Relaxed structures from a DFT study of the fcc Ir(111) / 6.9 C atoms per nm² / fcc Ir(111) junction

They can include metastable forms and reference structures, such as a clean host or a free molecule. Learned potentials proposed many of the starting structures, and made any amorphous part.

The stack (4 C and 90 Ir atoms), relaxed in r2SCAN under constraints:
94
Lattice="8.1564 0 0 -4.0782 7.0637 0 0 0 34" pbc="T T F"
Ir 0 1.57 6.5
Ir 2.719 1.57 6.5
Ir 5.438 1.57 6.5
Ir -1.359 3.924 6.5
Ir 1.359 3.924 6.5
Ir 4.078 3.924 6.5
Ir -2.719 6.279 6.5
Ir 0 6.279 6.5
Ir 2.719 6.279 6.5
Ir 1.359 0.785 8.72
Ir 4.078 0.785 8.72
Ir 6.797 0.785 8.72
Ir 0 3.139 8.72
Ir 2.719 3.139 8.72
Ir 5.438 3.139 8.72
Ir -1.359 5.494 8.72
Ir 1.359 5.494 8.72
Ir 4.078 5.494 8.72
Ir 2.723 0.002 10.915
Ir 1.362 2.351 10.925
Ir 4.078 2.351 10.915
Ir 6.794 2.355 10.922
Ir -2.717 4.708 10.915
Ir -0.001 4.711 10.922
Ir 2.717 4.709 10.919
Ir 1.361 7.063 10.915
Ir 4.076 7.062 10.919
Ir 0 1.568 13.117
Ir 5.432 1.566 13.15
Ir 1.36 3.922 13.116
Ir 4.077 3.925 13.105
Ir -2.72 6.279 13.105
Ir 0 6.283 13.149
Ir 2.721 1.566 13.167
Ir -1.364 3.925 13.156
Ir 2.721 6.275 13.156
Ir 1.395 0.794 15.382
Ir 4.096 0.775 15.411
Ir 6.746 0.76 15.387
Ir 2.729 3.106 15.382
Ir 5.462 3.11 15.376
Ir -0.04 3.162 15.38
Ir -1.32 5.489 15.375
Ir 1.356 5.549 15.386
Ir 4.072 5.499 15.382
C -0.077 1.542 16.747
C 4.14 3.863 16.747
C 1.342 4.004 16.747
C -2.635 6.255 16.747
Ir 1.396 0.794 18.111
Ir 4.097 0.776 18.082
Ir 6.746 0.761 18.107
Ir 2.729 3.106 18.111
Ir 5.463 3.111 18.118
Ir -0.039 3.162 18.113
Ir -1.319 5.49 18.118
Ir 1.356 5.549 18.108
Ir 4.073 5.499 18.111
Ir 2.722 1.566 20.327
Ir 5.432 1.567 20.344
Ir -1.364 3.925 20.337
Ir 0 6.283 20.344
Ir 2.722 6.276 20.337
Ir 0 1.568 20.377
Ir 1.36 3.922 20.378
Ir 4.077 3.925 20.389
Ir -2.72 6.279 20.388
Ir 2.722 0.002 22.578
Ir 1.362 2.351 22.569
Ir 4.077 2.351 22.579
Ir 6.794 2.355 22.571
Ir -2.717 4.708 22.579
Ir -0.002 4.711 22.572
Ir 2.717 4.71 22.575
Ir 1.361 7.063 22.578
Ir 4.076 7.063 22.575
Ir 1.359 0.785 24.774
Ir 4.078 0.785 24.774
Ir 6.796 0.785 24.774
Ir -0.001 3.14 24.774
Ir 2.718 3.14 24.774
Ir 5.437 3.14 24.774
Ir -1.36 5.494 24.774
Ir 1.359 5.494 24.774
Ir 4.078 5.494 24.774
Ir -0.001 1.57 26.993
Ir 2.718 1.57 26.993
Ir 5.437 1.57 26.993
Ir -1.36 3.925 26.993
Ir 1.359 3.925 26.993
Ir 4.078 3.925 26.993
Ir -2.719 6.279 26.993
Ir -0.001 6.279 26.993
Ir 2.718 6.279 26.993

The stack (4 C and 90 Ir atoms), relaxed in r2SCAN under constraints:
94
Lattice="8.1564 0 0 -4.0782 7.0637 0 0 0 34" pbc="T T F"
Ir 0 1.57 6.5
Ir 2.719 1.57 6.5
Ir 5.438 1.57 6.5
Ir -1.359 3.924 6.5
Ir 1.359 3.924 6.5
Ir 4.078 3.924 6.5
Ir -2.719 6.279 6.5
Ir 0 6.279 6.5
Ir 2.719 6.279 6.5
Ir 1.359 0.785 8.72
Ir 4.078 0.785 8.72
Ir 6.797 0.785 8.72
Ir 0 3.139 8.72
Ir 2.719 3.139 8.72
Ir 5.438 3.139 8.72
Ir -1.359 5.494 8.72
Ir 1.359 5.494 8.72
Ir 4.078 5.494 8.72
Ir -0.001 0 10.9
Ir -1.358 2.354 10.931
Ir 1.358 2.356 10.902
Ir 4.078 2.355 10.93
Ir -2.718 4.708 10.901
Ir -0.001 4.709 10.932
Ir 2.717 4.709 10.931
Ir -1.359 7.061 10.931
Ir 1.357 7.06 10.902
Ir 0.004 1.562 13.13
Ir 2.719 1.568 13.142
Ir 5.435 1.569 13.142
Ir -1.366 3.917 13.137
Ir 1.365 3.921 13.137
Ir 4.075 3.922 13.141
Ir -2.729 6.276 13.13
Ir -0.003 6.285 13.137
Ir 2.721 6.284 13.13
Ir 1.362 0.772 15.374
Ir 4.076 0.803 15.389
Ir 6.808 0.792 15.376
Ir -0.025 3.108 15.39
Ir 2.738 3.131 15.389
Ir 5.42 3.126 15.388
Ir -1.373 5.528 15.391
Ir 1.396 5.488 15.391
Ir 4.067 5.496 15.375
C 5.453 0.092 16.788
C 1.436 2.298 16.789
C 0.004 4.708 16.768
C 5.357 4.673 16.788
Ir 1.371 0.749 18.127
Ir 4.061 0.81 18.132
Ir 6.828 0.807 18.127
Ir -0.014 3.108 18.122
Ir 2.758 3.142 18.131
Ir 5.425 3.106 18.131
Ir -1.372 5.522 18.123
Ir 1.398 5.493 18.123
Ir 4.049 5.502 18.127
Ir -1.353 2.355 20.349
Ir 2.724 4.707 20.35
Ir -1.351 7.062 20.35
Ir 1.365 2.354 20.408
Ir 4.084 2.353 20.359
Ir -2.711 4.707 20.409
Ir 0.006 4.708 20.39
Ir -4.072 7.063 20.352
Ir 1.365 7.062 20.409
Ir 0.003 1.566 22.59
Ir 2.725 1.565 22.595
Ir 5.444 1.57 22.596
Ir -1.354 3.919 22.591
Ir 1.367 3.923 22.591
Ir 4.081 3.921 22.595
Ir -2.714 6.278 22.591
Ir 0.004 6.278 22.59
Ir 2.727 6.276 22.591
Ir 1.364 0.781 24.792
Ir 4.083 0.781 24.792
Ir 6.802 0.781 24.792
Ir 0.005 3.136 24.792
Ir 2.723 3.136 24.792
Ir 5.442 3.136 24.792
Ir -1.355 5.491 24.792
Ir 1.364 5.491 24.792
Ir 4.083 5.491 24.792
Ir -1.355 2.351 27.012
Ir 1.364 2.351 27.012
Ir 4.083 2.351 27.012
Ir -2.714 4.706 27.012
Ir 0.005 4.706 27.012
Ir 2.723 4.706 27.012
Ir -4.074 7.06 27.012
Ir -1.355 7.06 27.012
Ir 1.364 7.06 27.012

The stack (4 C and 90 Ir atoms), relaxed in r2SCAN under constraints:
94
Lattice="8.1564 0 0 -4.0782 7.0637 0 0 0 34" pbc="T T F"
Ir 0 1.57 6.5
Ir 2.719 1.57 6.5
Ir 5.438 1.57 6.5
Ir -1.359 3.924 6.5
Ir 1.359 3.924 6.5
Ir 4.078 3.924 6.5
Ir -2.719 6.279 6.5
Ir 0 6.279 6.5
Ir 2.719 6.279 6.5
Ir 1.359 0.785 8.72
Ir 4.078 0.785 8.72
Ir 6.797 0.785 8.72
Ir 0 3.139 8.72
Ir 2.719 3.139 8.72
Ir 5.438 3.139 8.72
Ir -1.359 5.494 8.72
Ir 1.359 5.494 8.72
Ir 4.078 5.494 8.72
Ir 0.001 0.001 10.916
Ir 5.436 0.001 10.92
Ir 1.356 2.353 10.92
Ir 4.079 2.356 10.921
Ir 6.795 2.351 10.921
Ir -0.001 4.711 10.921
Ir 2.72 4.708 10.92
Ir 5.434 4.71 10.915
Ir -1.359 7.062 10.916
Ir 2.716 1.57 13.104
Ir -1.361 3.924 13.103
Ir 1.357 3.924 13.122
Ir 2.717 6.277 13.103
Ir -0.001 1.569 13.162
Ir 5.436 1.569 13.16
Ir 4.075 3.924 13.163
Ir -2.72 6.279 13.152
Ir -0.002 6.276 13.162
Ir 1.338 0.756 15.382
Ir 4.104 0.762 15.385
Ir 6.805 0.818 15.385
Ir -0.017 3.11 15.388
Ir 2.754 3.14 15.39
Ir 5.404 3.128 15.385
Ir -1.372 5.527 15.381
Ir 1.342 5.523 15.389
Ir 4.115 5.492 15.381
C 2.73 1.479 16.724
C 1.36 3.922 16.743
C -1.445 3.959 16.723
C 2.792 6.332 16.724
Ir 1.36 0.764 18.123
Ir 4.09 0.775 18.137
Ir 6.803 0.796 18.137
Ir -0.011 3.105 18.121
Ir 2.761 3.145 18.121
Ir 5.428 3.133 18.135
Ir -1.372 5.505 18.123
Ir 1.34 5.523 18.121
Ir 4.101 5.502 18.124
Ir 0.005 0.001 20.37
Ir 5.447 0.007 20.381
Ir 1.361 2.348 20.374
Ir 4.085 2.347 20.381
Ir 6.794 2.355 20.382
Ir -2.715 4.71 20.37
Ir -0.002 4.715 20.375
Ir 2.73 4.711 20.374
Ir -1.356 7.062 20.37
Ir 0.003 1.57 22.58
Ir 2.721 1.571 22.61
Ir 5.44 1.569 22.612
Ir -1.353 3.923 22.61
Ir 1.363 3.924 22.58
Ir 4.08 3.922 22.58
Ir -2.717 6.278 22.582
Ir 0.004 6.276 22.58
Ir 2.721 6.277 22.61
Ir 1.362 0.783 24.791
Ir 4.081 0.783 24.791
Ir 6.8 0.783 24.791
Ir 0.003 3.138 24.791
Ir 2.721 3.138 24.791
Ir 5.44 3.138 24.791
Ir -1.357 5.493 24.791
Ir 1.362 5.493 24.791
Ir 4.081 5.493 24.791
Ir -1.357 2.353 27.011
Ir 1.362 2.353 27.011
Ir 4.081 2.353 27.011
Ir -2.716 4.708 27.011
Ir 0.003 4.708 27.011
Ir 2.721 4.708 27.011
Ir -4.076 7.062 27.011
Ir -1.357 7.062 27.011
Ir 1.362 7.062 27.011

The stack (4 C and 89 Ir atoms), relaxed in r2SCAN under constraints:
93
Lattice="8.1564 0 0 -4.0782 7.0637 0 0 0 34" pbc="T T F"
Ir 0 1.57 6.5
Ir 2.719 1.57 6.5
Ir 5.438 1.57 6.5
Ir -1.359 3.924 6.5
Ir 1.359 3.924 6.5
Ir 4.078 3.924 6.5
Ir -2.719 6.279 6.5
Ir 0 6.279 6.5
Ir 2.719 6.279 6.5
Ir 1.359 0.785 8.72
Ir 4.078 0.785 8.72
Ir 6.797 0.785 8.72
Ir 0 3.139 8.72
Ir 2.719 3.139 8.72
Ir 5.438 3.139 8.72
Ir -1.359 5.494 8.72
Ir 1.359 5.494 8.72
Ir 4.078 5.494 8.72
Ir 2.713 0 10.921
Ir 1.358 2.354 10.921
Ir 4.075 2.356 10.923
Ir 6.791 2.352 10.922
Ir -0.003 4.708 10.921
Ir 2.719 4.71 10.914
Ir 5.432 4.71 10.914
Ir 1.36 7.063 10.922
Ir 4.076 7.06 10.909
Ir -0.004 1.582 13.115
Ir -1.354 3.92 13.123
Ir 1.345 3.92 13.122
Ir 4.073 3.931 13.149
Ir -0.005 6.275 13.114
Ir 2.709 1.571 13.154
Ir 5.437 1.57 13.153
Ir -2.73 6.277 13.155
Ir 2.719 6.277 13.153
Ir 1.366 0.748 15.366
Ir 6.78 0.748 15.368
Ir 4.072 0.829 15.374
Ir 2.765 3.131 15.374
Ir 5.384 3.128 15.374
Ir -1.411 5.511 15.364
Ir 1.403 5.511 15.365
Ir 4.074 5.497 15.418
Ir -0.004 3.123 15.545
C -0.005 1.476 16.741
C -1.446 3.89 16.749
C -0.005 6.347 16.744
C 1.436 3.889 16.751
Ir 4.072 5.498 18.039
Ir 1.359 0.796 18.075
Ir 4.073 0.835 18.087
Ir 6.788 0.795 18.075
Ir 2.721 3.102 18.07
Ir 5.426 3.104 18.07
Ir -1.391 5.481 18.063
Ir 1.383 5.482 18.063
Ir -2.738 6.27 20.248
Ir 2.726 6.271 20.249
Ir -0.005 1.602 20.289
Ir 2.69 1.575 20.269
Ir 5.455 1.575 20.27
Ir -1.337 3.911 20.278
Ir 1.325 3.91 20.278
Ir 4.072 3.935 20.256
Ir -0.006 6.254 20.3
Ir 8.153 0 22.507
Ir 6.788 2.349 22.497
Ir 1.359 2.351 22.498
Ir 4.074 2.357 22.496
Ir -0.005 4.707 22.497
Ir 2.715 4.706 22.501
Ir 5.432 4.706 22.502
Ir -1.367 7.059 22.493
Ir 1.359 7.059 22.493
Ir 1.358 0.785 24.695
Ir 4.077 0.785 24.695
Ir 6.796 0.785 24.695
Ir -0.001 3.14 24.695
Ir 2.718 3.14 24.695
Ir 5.436 3.14 24.695
Ir -1.361 5.494 24.695
Ir 1.358 5.494 24.695
Ir 4.077 5.494 24.695
Ir -0.001 1.57 26.915
Ir 2.718 1.57 26.915
Ir 5.436 1.57 26.915
Ir -1.361 3.924 26.915
Ir 1.358 3.924 26.915
Ir 4.077 3.924 26.915
Ir -2.72 6.279 26.915
Ir -0.001 6.279 26.915
Ir 2.718 6.279 26.915

One of the parted halves (2 C and 45 Ir atoms), relaxed in r2SCAN with the first 18 atoms held:
47
Lattice="8.1564 0 0 -4.0782 7.0637 0 0 0 34" pbc="T T F"
Ir 0 1.57 6.5
Ir 2.719 1.57 6.5
Ir 5.438 1.57 6.5
Ir -1.359 3.924 6.5
Ir 1.359 3.924 6.5
Ir 4.078 3.924 6.5
Ir -2.719 6.279 6.5
Ir 0 6.279 6.5
Ir 2.719 6.279 6.5
Ir 1.359 0.785 8.72
Ir 4.078 0.785 8.72
Ir 6.797 0.785 8.72
Ir 0 3.139 8.72
Ir 2.719 3.139 8.72
Ir 5.438 3.139 8.72
Ir -1.359 5.494 8.72
Ir 1.359 5.494 8.72
Ir 4.078 5.494 8.72
Ir -1.363 2.36 10.925
Ir 1.354 2.351 10.921
Ir 4.076 2.351 10.922
Ir -2.713 4.701 10.925
Ir -0.012 4.7 10.926
Ir 2.716 4.703 10.925
Ir -1.363 7.058 10.921
Ir 1.355 7.06 10.925
Ir 4.077 7.061 10.925
Ir 2.713 1.562 13.093
Ir -1.364 3.916 13.122
Ir 2.714 6.272 13.09
Ir 0.004 1.547 13.155
Ir 5.423 1.551 13.154
Ir 1.371 3.918 13.155
Ir 4.059 3.914 13.154
Ir -2.732 6.287 13.154
Ir 0.003 6.285 13.155
Ir -0.052 3.154 15.317
Ir 5.477 3.156 15.317
Ir -1.367 5.433 15.316
Ir 1.316 0.754 15.37
Ir 4.105 0.756 15.368
Ir 6.789 0.842 15.4
Ir 2.713 3.168 15.368
Ir 1.291 5.449 15.398
Ir 4.129 5.45 15.4
C 2.71 1.558 16.422
C 2.711 6.267 16.435

One of the parted halves (2 C and 45 Ir atoms), relaxed in r2SCAN with the first 18 atoms held:
47
Lattice="8.1564 0 0 -4.0782 7.0637 0 0 0 34" pbc="T T F"
Ir 1.364 0.783 24.79
Ir 4.083 0.783 24.79
Ir 6.802 0.783 24.79
Ir 0.005 3.137 24.79
Ir 2.724 3.137 24.79
Ir 5.443 3.137 24.79
Ir -1.354 5.492 24.79
Ir 1.364 5.492 24.79
Ir 4.083 5.492 24.79
Ir -1.354 2.352 27.01
Ir 1.364 2.352 27.01
Ir 4.083 2.352 27.01
Ir -2.714 4.707 27.01
Ir 0.005 4.707 27.01
Ir 2.724 4.707 27.01
Ir -4.073 7.062 27.01
Ir -1.354 7.062 27.01
Ir 1.364 7.062 27.01
C 5.453 0 17.073
C -2.703 4.71 17.088
Ir 4.035 0.819 18.108
Ir 6.873 0.819 18.108
Ir 5.452 3.1 18.14
Ir 1.374 5.426 18.107
Ir -1.309 5.515 18.14
Ir 4.058 5.513 18.141
Ir 1.375 0.836 18.193
Ir 0.059 3.113 18.192
Ir 2.688 3.113 18.192
Ir 1.372 2.354 20.388
Ir 4.106 2.357 20.354
Ir 6.794 2.354 20.353
Ir -2.705 4.709 20.415
Ir 0.004 4.723 20.354
Ir 2.74 4.72 20.355
Ir -1.338 7.048 20.354
Ir 4.083 7.049 20.354
Ir 1.372 7.063 20.418
Ir 0.017 1.574 22.583
Ir 2.72 1.574 22.584
Ir 5.447 1.57 22.584
Ir -1.348 3.923 22.588
Ir 1.369 3.914 22.584
Ir 4.086 3.923 22.587
Ir -2.709 6.28 22.588
Ir 0.007 6.277 22.584
Ir 2.73 6.277 22.584

One of the parted halves (3 C and 45 Ir atoms), relaxed in r2SCAN with the first 18 atoms held:
48
Lattice="8.1564 0 0 -4.0782 7.0637 0 0 0 34" pbc="T T F"
Ir 0 1.57 6.5
Ir 2.719 1.57 6.5
Ir 5.438 1.57 6.5
Ir -1.359 3.924 6.5
Ir 1.359 3.924 6.5
Ir 4.078 3.924 6.5
Ir -2.719 6.279 6.5
Ir 0 6.279 6.5
Ir 2.719 6.279 6.5
Ir 1.359 0.785 8.72
Ir 4.078 0.785 8.72
Ir 6.797 0.785 8.72
Ir 0 3.139 8.72
Ir 2.719 3.139 8.72
Ir 5.438 3.139 8.72
Ir -1.359 5.494 8.72
Ir 1.359 5.494 8.72
Ir 4.078 5.494 8.72
Ir 2.716 0.003 10.922
Ir 1.36 2.351 10.922
Ir 4.071 2.351 10.921
Ir 6.794 2.357 10.922
Ir -0.007 4.705 10.922
Ir 2.716 4.712 10.922
Ir 5.439 4.705 10.922
Ir 1.36 7.06 10.922
Ir 4.071 7.06 10.922
Ir 2.716 1.567 13.084
Ir -1.363 3.922 13.085
Ir 2.716 6.277 13.084
Ir -0.002 1.567 13.16
Ir 5.435 1.569 13.16
Ir 1.357 3.924 13.16
Ir 4.077 3.922 13.16
Ir -2.721 6.278 13.16
Ir -0.002 6.276 13.16
Ir 1.326 0.765 15.386
Ir 4.101 0.768 15.383
Ir 6.794 0.811 15.383
Ir 0.023 3.122 15.382
Ir 5.404 3.119 15.385
Ir 2.716 3.166 15.383
Ir -1.362 5.521 15.382
Ir 1.326 5.474 15.385
Ir 4.101 5.477 15.383
C 2.712 1.564 16.466
C -1.366 3.919 16.465
C 2.712 6.274 16.466

One of the parted halves (1 C and 45 Ir atoms), relaxed in r2SCAN with the first 18 atoms held:
46
Lattice="8.1564 0 0 -4.0782 7.0637 0 0 0 34" pbc="T T F"
Ir 1.364 0.783 24.79
Ir 4.083 0.783 24.79
Ir 6.802 0.783 24.79
Ir 0.005 3.137 24.79
Ir 2.724 3.137 24.79
Ir 5.443 3.137 24.79
Ir -1.354 5.492 24.79
Ir 1.364 5.492 24.79
Ir 4.083 5.492 24.79
Ir -1.354 2.352 27.01
Ir 1.364 2.352 27.01
Ir 4.083 2.352 27.01
Ir -2.714 4.707 27.01
Ir 0.005 4.707 27.01
Ir 2.724 4.707 27.01
Ir -4.073 7.062 27.01
Ir -1.354 7.062 27.01
Ir 1.364 7.062 27.01
C -2.701 4.714 17.123
Ir 5.454 3.065 18.124
Ir -1.273 5.537 18.125
Ir 4.028 5.537 18.125
Ir 1.377 0.838 18.206
Ir 4.094 0.788 18.181
Ir 6.817 0.79 18.182
Ir 0.06 3.118 18.205
Ir 2.696 3.12 18.207
Ir 1.377 5.496 18.18
Ir 5.451 0.002 20.372
Ir -1.355 2.368 20.36
Ir 1.373 2.356 20.38
Ir 4.099 2.369 20.36
Ir -2.706 4.711 20.411
Ir -0.002 4.713 20.359
Ir 2.746 4.711 20.36
Ir -4.059 7.052 20.361
Ir -1.352 7.051 20.359
Ir 0.012 1.571 22.584
Ir 2.726 1.571 22.584
Ir 5.447 1.565 22.583
Ir -1.344 3.922 22.584
Ir 1.369 3.922 22.584
Ir 4.082 3.921 22.584
Ir -2.708 6.285 22.584
Ir 0.013 6.281 22.583
Ir 2.725 6.281 22.583

One of the parted halves (1 C and 45 Ir atoms), relaxed in r2SCAN with the first 18 atoms held:
46
Lattice="8.1564 0 0 -4.0782 7.0637 0 0 0 34" pbc="T T F"
Ir 0 1.57 6.5
Ir 2.719 1.57 6.5
Ir 5.438 1.57 6.5
Ir -1.359 3.924 6.5
Ir 1.359 3.924 6.5
Ir 4.078 3.924 6.5
Ir -2.719 6.279 6.5
Ir 0 6.279 6.5
Ir 2.719 6.279 6.5
Ir 1.359 0.785 8.72
Ir 4.078 0.785 8.72
Ir 6.797 0.785 8.72
Ir 0 3.139 8.72
Ir 2.719 3.139 8.72
Ir 5.438 3.139 8.72
Ir -1.359 5.494 8.72
Ir 1.359 5.494 8.72
Ir 4.078 5.494 8.72
Ir 0.004 0.003 10.926
Ir 2.717 0.002 10.926
Ir 5.43 0.001 10.926
Ir -1.361 2.358 10.927
Ir 1.36 2.352 10.926
Ir 4.074 2.352 10.926
Ir -2.716 4.706 10.927
Ir -0.005 4.706 10.927
Ir 2.717 4.702 10.926
Ir 2.716 1.568 13.13
Ir 5.444 1.556 13.15
Ir -1.362 3.922 13.138
Ir 4.07 3.936 13.15
Ir -2.735 6.278 13.15
Ir 2.717 6.278 13.1
Ir -0.009 1.555 13.15
Ir 1.363 3.937 13.152
Ir 0.013 6.275 13.151
Ir 1.395 0.805 15.304
Ir 4.03 0.806 15.304
Ir -0.004 3.135 15.329
Ir 2.714 3.087 15.305
Ir 5.43 3.134 15.328
Ir -1.364 5.492 15.329
Ir 6.793 0.86 15.385
Ir 1.286 5.451 15.386
Ir 4.142 5.452 15.385
C 2.714 6.274 16.386

One of the parted halves (3 C and 45 Ir atoms), relaxed in r2SCAN with the first 18 atoms held:
48
Lattice="8.1564 0 0 -4.0782 7.0637 0 0 0 34" pbc="T T F"
Ir 1.364 0.783 24.79
Ir 4.083 0.783 24.79
Ir 6.802 0.783 24.79
Ir 0.005 3.137 24.79
Ir 2.724 3.137 24.79
Ir 5.443 3.137 24.79
Ir -1.354 5.492 24.79
Ir 1.364 5.492 24.79
Ir 4.083 5.492 24.79
Ir -1.354 2.352 27.01
Ir 1.364 2.352 27.01
Ir 4.083 2.352 27.01
Ir -2.714 4.707 27.01
Ir 0.005 4.707 27.01
Ir 2.724 4.707 27.01
Ir -4.073 7.062 27.01
Ir -1.354 7.062 27.01
Ir 1.364 7.062 27.01
C 5.446 0.001 17.045
C 1.369 2.356 17.045
C -2.71 4.711 17.045
Ir 1.365 0.755 18.128
Ir 4.058 0.799 18.128
Ir 6.833 0.802 18.126
Ir 5.443 3.11 18.128
Ir -0.02 3.154 18.128
Ir 2.755 3.157 18.126
Ir -1.324 5.511 18.126
Ir 1.365 5.464 18.128
Ir 4.058 5.509 18.128
Ir 0.004 0 20.351
Ir 5.444 0 20.426
Ir -1.354 2.353 20.351
Ir 1.366 2.355 20.426
Ir 4.083 2.355 20.351
Ir -2.712 4.709 20.426
Ir 0.005 4.709 20.351
Ir 2.724 4.708 20.351
Ir -1.354 7.062 20.351
Ir 0.01 1.572 22.589
Ir 2.721 1.572 22.588
Ir 5.444 1.565 22.588
Ir -1.357 3.926 22.588
Ir 1.366 3.919 22.588
Ir 4.089 3.926 22.589
Ir -2.712 6.274 22.588
Ir 0.011 6.281 22.589
Ir 2.721 6.281 22.588

One of the parted halves (2 C and 45 Ir atoms), relaxed in r2SCAN with the first 18 atoms held:
47
Lattice="8.1564 0 0 -4.0782 7.0637 0 0 0 34" pbc="T T F"
Ir 0 1.57 6.5
Ir 2.719 1.57 6.5
Ir 5.438 1.57 6.5
Ir -1.359 3.924 6.5
Ir 1.359 3.924 6.5
Ir 4.078 3.924 6.5
Ir -2.719 6.279 6.5
Ir 0 6.279 6.5
Ir 2.719 6.279 6.5
Ir 1.359 0.785 8.72
Ir 4.078 0.785 8.72
Ir 6.797 0.785 8.72
Ir 0 3.139 8.72
Ir 2.719 3.139 8.72
Ir 5.438 3.139 8.72
Ir -1.359 5.494 8.72
Ir 1.359 5.494 8.72
Ir 4.078 5.494 8.72
Ir 1.36 2.355 10.925
Ir 4.077 2.352 10.922
Ir 6.794 2.355 10.925
Ir -2.719 4.709 10.922
Ir -0.001 4.718 10.926
Ir 2.716 4.709 10.922
Ir -1.353 7.059 10.925
Ir 1.35 7.058 10.925
Ir 4.077 7.061 10.925
Ir -0.002 1.569 13.09
Ir 4.075 3.923 13.094
Ir -0.002 6.278 13.122
Ir 2.709 1.584 13.154
Ir 5.445 1.583 13.155
Ir -1.37 3.913 13.154
Ir 1.367 3.909 13.155
Ir -2.735 6.276 13.155
Ir 2.734 6.279 13.155
Ir 4.075 0.733 15.316
Ir -1.316 5.52 15.317
Ir 1.312 5.518 15.317
Ir 6.733 0.748 15.399
Ir 1.414 0.75 15.4
Ir 2.68 3.118 15.369
Ir 5.469 3.12 15.368
Ir -0.003 3.205 15.4
Ir 4.076 5.532 15.369
C -0.005 1.568 16.435
C 4.075 3.923 16.422

One of the parted halves (2 C and 45 Ir atoms), relaxed in r2SCAN with the first 18 atoms held:
47
Lattice="8.1564 0 0 -4.0782 7.0637 0 0 0 34" pbc="T T F"
Ir 1.364 0.783 24.79
Ir 4.083 0.783 24.79
Ir 6.802 0.783 24.79
Ir 0.005 3.137 24.79
Ir 2.724 3.137 24.79
Ir 5.443 3.137 24.79
Ir -1.354 5.492 24.79
Ir 1.364 5.492 24.79
Ir 4.083 5.492 24.79
Ir -1.354 2.352 27.01
Ir 1.364 2.352 27.01
Ir 4.083 2.352 27.01
Ir -2.714 4.707 27.01
Ir 0.005 4.707 27.01
Ir 2.724 4.707 27.01
Ir -4.073 7.062 27.01
Ir -1.354 7.062 27.01
Ir 1.364 7.062 27.01
C 2.73 0.001 17.09
C -1.347 2.356 17.075
Ir 6.807 0.718 18.11
Ir 1.334 0.803 18.143
Ir 4.124 0.806 18.141
Ir 0.071 3.175 18.111
Ir 5.389 3.173 18.111
Ir -1.352 5.455 18.143
Ir 2.729 3.19 18.194
Ir 1.413 5.469 18.194
Ir 4.041 5.467 18.194
Ir 0.017 0.01 20.356
Ir 2.727 0 20.417
Ir 5.436 0.014 20.356
Ir 1.358 2.34 20.355
Ir 4.094 2.339 20.356
Ir -1.352 2.354 20.42
Ir -2.697 4.711 20.356
Ir -0.009 4.708 20.355
Ir 2.726 4.708 20.389
Ir 0.008 1.568 22.585
Ir 2.726 1.57 22.589
Ir 5.442 1.567 22.585
Ir -1.353 3.925 22.585
Ir 1.374 3.928 22.585
Ir 4.076 3.928 22.585
Ir -2.713 6.277 22.588
Ir 0.008 6.277 22.589
Ir 2.725 6.268 22.585

One of the parted halves (3 C and 45 Ir atoms), relaxed in r2SCAN with the first 18 atoms held:
48
Lattice="8.1564 0 0 -4.0782 7.0637 0 0 0 34" pbc="T T F"
Ir 0 1.57 6.5
Ir 2.719 1.57 6.5
Ir 5.438 1.57 6.5
Ir -1.359 3.924 6.5
Ir 1.359 3.924 6.5
Ir 4.078 3.924 6.5
Ir -2.719 6.279 6.5
Ir 0 6.279 6.5
Ir 2.719 6.279 6.5
Ir 1.359 0.785 8.72
Ir 4.078 0.785 8.72
Ir 6.797 0.785 8.72
Ir 0 3.139 8.72
Ir 2.719 3.139 8.72
Ir 5.438 3.139 8.72
Ir -1.359 5.494 8.72
Ir 1.359 5.494 8.72
Ir 4.078 5.494 8.72
Ir -0.002 0.004 10.922
Ir -1.358 2.351 10.922
Ir 1.353 2.351 10.922
Ir 4.076 2.358 10.922
Ir -0.002 4.713 10.922
Ir 2.721 4.706 10.922
Ir 5.432 4.706 10.922
Ir -1.358 7.061 10.922
Ir 1.353 7.06 10.921
Ir -0.002 1.569 13.085
Ir 4.076 3.924 13.084
Ir -0.002 6.278 13.085
Ir 2.717 1.571 13.16
Ir 5.437 1.569 13.16
Ir -1.361 3.925 13.16
Ir 1.359 3.924 13.16
Ir -2.719 6.278 13.16
Ir 2.717 6.28 13.16
Ir 1.384 0.77 15.383
Ir 4.077 0.814 15.384
Ir 6.765 0.767 15.385
Ir 2.687 3.122 15.385
Ir 5.461 3.125 15.383
Ir -0.001 3.169 15.383
Ir -1.391 5.477 15.385
Ir 1.383 5.48 15.383
Ir 4.077 5.524 15.383
C -0.005 1.568 16.465
C 4.074 3.923 16.466
C -0.006 6.277 16.467

One of the parted halves (1 C and 45 Ir atoms), relaxed in r2SCAN with the first 18 atoms held:
46
Lattice="8.1564 0 0 -4.0782 7.0637 0 0 0 34" pbc="T T F"
Ir 1.364 0.783 24.79
Ir 4.083 0.783 24.79
Ir 6.802 0.783 24.79
Ir 0.005 3.137 24.79
Ir 2.724 3.137 24.79
Ir 5.443 3.137 24.79
Ir -1.354 5.492 24.79
Ir 1.364 5.492 24.79
Ir 4.083 5.492 24.79
Ir -1.354 2.352 27.01
Ir 1.364 2.352 27.01
Ir 4.083 2.352 27.01
Ir -2.714 4.707 27.01
Ir 0.005 4.707 27.01
Ir 2.724 4.707 27.01
Ir -4.073 7.062 27.01
Ir -1.354 7.062 27.01
Ir 1.364 7.062 27.01
C 2.728 0.001 17.124
Ir 1.299 0.823 18.126
Ir 4.155 0.824 18.125
Ir -1.352 5.416 18.125
Ir 6.805 0.783 18.181
Ir 0.011 3.141 18.182
Ir 5.444 3.14 18.181
Ir 2.727 3.189 18.206
Ir 1.41 5.469 18.206
Ir 4.045 5.47 18.206
Ir 5.427 0 20.359
Ir 1.371 2.339 20.36
Ir 4.078 2.338 20.359
Ir -1.354 2.353 20.372
Ir -2.706 4.72 20.36
Ir -0.003 4.719 20.36
Ir 2.724 4.707 20.38
Ir -4.058 7.062 20.36
Ir -1.355 7.062 20.411
Ir 0.002 1.571 22.583
Ir 2.725 1.574 22.584
Ir 5.446 1.57 22.583
Ir -1.354 3.918 22.583
Ir 1.367 3.924 22.584
Ir 4.081 3.924 22.584
Ir -2.72 6.274 22.584
Ir 0.011 6.275 22.584
Ir 2.724 6.274 22.584
